Relaxed structures: P63/mmc Mg(10-10) on Cmmm BiTi8O7(010)

3 cells of Mg(10-10) on 2 of BiTi8O7(010), with [1-210] along [001]; the film is strained by −0.7% and −4.1% in the plane and +1.8% along its normal. The learned potential PET-MAD placed the film on the substrate, for up to three pairs of terminations. DFT then relaxed up to 6 Å on each side of the interface, with the rest of the substrate held and the rest of the film rigid, and the same atoms of each slab alone.

The interface (Bi4Mg30O28Ti32), relaxed in r2SCAN+rVV10:
94
Lattice="3.0122 0 0 0 15.595 0 0 0 43.2" pbc="T T F"
O 1.508 2.413 7.133
O 1.51 5.392 7.133
O 1.508 10.211 7.133
O 1.51 13.189 7.133
Ti 0.003 1.487 7.946
Ti 0.004 6.32 7.946
Ti 0.003 9.285 7.946
Ti 0.004 14.117 7.946
O 1.508 0.005 8.041
O 1.508 7.803 8.041
Ti 1.509 3.904 8.345
Ti 1.509 11.701 8.345
Ti 1.507 0.005 10.028
Ti 1.507 7.802 10.028
O 1.509 3.905 10.378
O 1.509 11.703 10.378
Ti 0.004 2.479 10.491
Ti 0.005 5.33 10.491
Ti 0.004 10.277 10.491
Ti 0.005 13.127 10.491
O 1.51 1.419 11.392
O 1.511 6.388 11.394
O 1.51 9.216 11.392
O 1.511 14.185 11.394
O 0 0 13.398
Ti 1.506 1.369 13.398
Bi 0 3.899 13.398
Ti 1.506 6.428 13.398
O 0 7.797 13.398
Ti 1.506 9.167 13.398
Bi 0 11.696 13.398
Ti 1.506 14.226 13.398
O 1.506 1.374 15.408
O 1.506 6.423 15.408
O 1.506 9.172 15.408
O 1.506 14.221 15.408
Ti 0 2.465 16.266
Ti 0 5.332 16.266
Ti 0 10.263 16.266
Ti 0 13.13 16.266
O 1.506 3.899 16.366
O 1.506 11.696 16.366
Ti 1.506 0 16.827
Ti 1.506 7.797 16.827
Ti 1.506 3.899 18.349
Ti 1.506 11.696 18.36
O 1.506 0.004 18.823
O 1.506 7.793 18.823
Ti 0 1.44 18.906
Ti 0 6.358 18.906
Ti 0 9.235 18.92
Ti 0 14.158 18.92
O 1.506 2.529 19.748
O 1.506 5.269 19.748
O 1.506 10.31 19.754
O 1.506 13.082 19.754
O 0.001 3.899 21.744
O 0 11.696 21.671
Bi 0.001 0.026 21.792
Ti 1.507 2.554 21.774
Ti 1.506 5.245 21.773
Bi 0.001 7.772 21.792
Ti 1.507 10.373 21.798
Ti 1.506 13.02 21.798
Mg 0.001 3.9 24.108
Mg 0.002 9.199 24.362
Mg 0.002 14.195 24.362
Mg 1.508 11.697 24.939
Mg 1.508 1.332 24.976
Mg 1.508 6.468 24.977
Mg 1.508 3.9 26.888
Mg 1.508 9.035 26.966
Mg 1.508 14.361 26.966
Mg 0.002 11.698 27.797
Mg 0.002 1.342 27.87
Mg 0.002 6.458 27.87
Mg 0.003 3.9 29.7
Mg 0.003 9.098 29.7
Mg 0.003 14.297 29.7
Mg 1.509 1.301 30.671
Mg 1.509 6.499 30.671
Mg 1.509 11.698 30.671
Mg 1.506 3.901 32.484
Mg 1.506 9.099 32.484
Mg 1.506 14.297 32.484
Mg 0 1.3 33.432
Mg 0 6.498 33.432
Mg 0 11.697 33.432
Mg 3.009 3.899 35.309
Mg 3.009 9.097 35.309
Mg 3.009 14.295 35.309
Mg 1.504 1.3 36.174
Mg 1.504 6.498 36.174
Mg 1.504 11.696 36.174

The strained slab of P63/mmc Mg(10-10) alone (Mg30), relaxed in r2SCAN+rVV10:
30
Lattice="3.0122 0 0 0 15.595 0 0 0 25.6" pbc="T T F"
Mg 0.001 3.903 6.812
Mg 0.001 9.101 6.812
Mg 0.001 14.3 6.812
Mg 1.508 1.303 7.676
Mg 1.508 6.501 7.676
Mg 1.508 11.7 7.676
Mg 1.508 3.902 9.552
Mg 1.508 9.1 9.552
Mg 1.508 14.298 9.552
Mg 0.002 1.303 10.501
Mg 0.002 6.501 10.501
Mg 0.002 11.7 10.501
Mg 0.002 3.902 12.314
Mg 0.002 9.101 12.314
Mg 0.002 14.299 12.314
Mg 1.508 1.303 13.285
Mg 1.508 6.501 13.285
Mg 1.508 11.7 13.285
Mg 1.505 3.903 15.099
Mg 1.505 9.101 15.099
Mg 1.505 14.299 15.099
Mg 3.011 1.302 16.047
Mg 3.011 6.5 16.047
Mg 3.011 11.699 16.047
Mg 3.008 3.901 17.923
Mg 3.008 9.099 17.923
Mg 3.008 14.297 17.923
Mg 1.503 1.302 18.788
Mg 1.503 6.5 18.788
Mg 1.503 11.698 18.788

The interface (Bi4Mg30O28Ti32), relaxed in r2SCAN+rVV10:
94
Lattice="3.0122 0 0 0 15.595 0 0 0 43.2" pbc="T T F"
Bi 0.003 7.787 7.169
Bi 0.003 15.584 7.169
O 3.009 3.889 7.339
O 3.009 11.686 7.339
Ti 1.505 2.537 7.61
Ti 1.502 5.237 7.614
Ti 1.505 10.334 7.61
Ti 1.502 13.034 7.614
O 1.507 2.519 9.503
O 1.505 5.274 9.506
O 1.507 10.316 9.503
O 1.505 13.072 9.506
O 1.504 -0.001 10.436
Ti 3.011 1.414 10.356
Ti 3.012 6.378 10.359
O 1.504 7.796 10.436
Ti 3.011 9.212 10.356
Ti 3.012 14.175 10.359
Ti 1.506 3.896 10.921
Ti 1.506 11.693 10.921
Ti 1.506 0 12.436
Ti 1.506 7.797 12.436
O 1.506 3.899 12.897
O 1.506 11.696 12.897
Ti 0 2.465 12.997
Ti 0 5.332 12.997
Ti 0 10.263 12.997
Ti 0 13.13 12.997
O 1.506 1.374 13.855
O 1.506 6.423 13.855
O 1.506 9.172 13.855
O 1.506 14.221 13.855
O 0 0 15.864
Ti 1.506 1.369 15.864
Bi 0 3.899 15.864
Ti 1.506 6.428 15.864
O 0 7.797 15.864
Ti 1.506 9.167 15.864
Bi 0 11.696 15.864
Ti 1.506 14.226 15.864
O 1.508 1.393 17.885
O 1.508 6.41 17.886
O 1.508 9.161 17.854
O 1.508 14.236 17.854
Ti 0.002 10.261 18.691
Ti 0.002 13.137 18.691
Ti 0.002 2.462 18.778
Ti 0.002 5.341 18.778
O 1.508 11.699 18.762
O 1.508 3.902 18.931
Ti 1.509 7.818 19.282
Ti 1.509 15.58 19.282
Ti 1.508 11.698 20.737
Ti 1.509 3.901 20.947
Ti 0.004 1.395 21.319
Ti 0.003 6.408 21.319
O 1.509 7.848 21.294
O 1.509 15.55 21.294
Ti 0.003 9.283 21.36
Ti 0.003 14.115 21.36
O 1.51 2.406 22.236
O 1.51 5.398 22.236
O 1.509 10.376 22.187
O 1.509 13.023 22.186
Mg 1.514 11.701 23.781
Mg 1.513 1.499 24.082
Mg 1.513 6.313 24.08
Mg 0.009 8.975 25.003
Mg 0.009 14.431 25.003
Mg 0.008 3.906 25.315
Mg 0.01 11.704 26.572
Mg 0.011 1.312 26.868
Mg 0.011 6.501 26.867
Mg 1.516 9.127 27.789
Mg 1.516 14.282 27.789
Mg 1.516 3.907 27.951
Mg 1.518 1.308 29.643
Mg 1.518 6.506 29.643
Mg 1.518 11.704 29.643
Mg 0.011 3.907 30.614
Mg 0.011 9.105 30.614
Mg 0.011 14.304 30.614
Mg 0.008 1.308 32.428
Mg 0.008 6.507 32.428
Mg 0.008 11.705 32.428
Mg 1.514 3.906 33.376
Mg 1.514 9.104 33.376
Mg 1.514 14.303 33.376
Mg 1.512 1.306 35.252
Mg 1.512 6.505 35.252
Mg 1.512 11.703 35.252
Mg 0.006 3.906 36.117
Mg 0.006 9.104 36.117
Mg 0.006 14.302 36.117
